Relaxed structures: Fm-3m Au(111) on P42/mnm MgF2(100)

10 cells of Au(111) on 5 of MgF2(100), with [21-3] along [012]; the film is strained by −1.1% and −4.1% in the plane and +3.5% along its normal. The learned potential PET-MAD placed the film on the substrate, for up to three pairs of terminations. DFT then relaxed up to 6 Å on each side of the interface, with the rest of the substrate held and the rest of the film rigid, and the same atoms of each slab alone.

The strained slab of Fm-3m Au(111) alone (Au50), relaxed in r2SCAN+rVV10:
50
Lattice="-6.0533 4.5863 0 -3.0267 -9.1727 0 0 0 23.04" pbc="T T F"
Au -2.726 -6.489 6.606
Au -5.45 -5.572 6.606
Au -8.174 -4.655 6.606
Au -3.331 -3.737 6.606
Au -6.055 -2.82 6.606
Au -1.213 -1.903 6.606
Au -3.937 -0.986 6.606
Au -6.661 -0.068 6.606
Au -1.818 0.849 6.606
Au -4.542 1.766 6.606
Au -3.225 -8.051 9.092
Au -3.83 -5.299 9.092
Au -6.554 -4.381 9.092
Au -1.711 -3.464 9.092
Au -4.435 -2.547 9.092
Au -7.159 -1.63 9.092
Au -2.317 -0.713 9.092
Au -5.041 0.205 9.092
Au -2.922 2.039 9.092
Au -5.646 2.957 9.092
Au -4.335 -6.873 11.524
Au -7.059 -5.956 11.524
Au -2.216 -5.038 11.524
Au -4.94 -4.121 11.524
Au -7.664 -3.204 11.524
Au -2.822 -2.287 11.524
Au -5.546 -1.369 11.524
Au -0.703 -0.452 11.524
Au -3.427 0.465 11.524
Au -6.151 1.382 11.524
Au -2.718 -6.572 13.987
Au -5.442 -5.655 13.987
Au -8.166 -4.737 13.987
Au -3.323 -3.82 13.987
Au -6.047 -2.903 13.987
Au -1.205 -1.986 13.987
Au -3.929 -1.068 13.987
Au -6.653 -0.151 13.987
Au -1.81 0.766 13.987
Au -4.534 1.683 13.987
Au -3.221 -8.103 16.514
Au -3.827 -5.351 16.514
Au -6.551 -4.434 16.514
Au -1.708 -3.517 16.514
Au -4.432 -2.599 16.514
Au -7.156 -1.682 16.514
Au -2.313 -0.765 16.514
Au -5.037 0.153 16.514
Au -2.919 1.987 16.514
Au -5.643 2.904 16.514
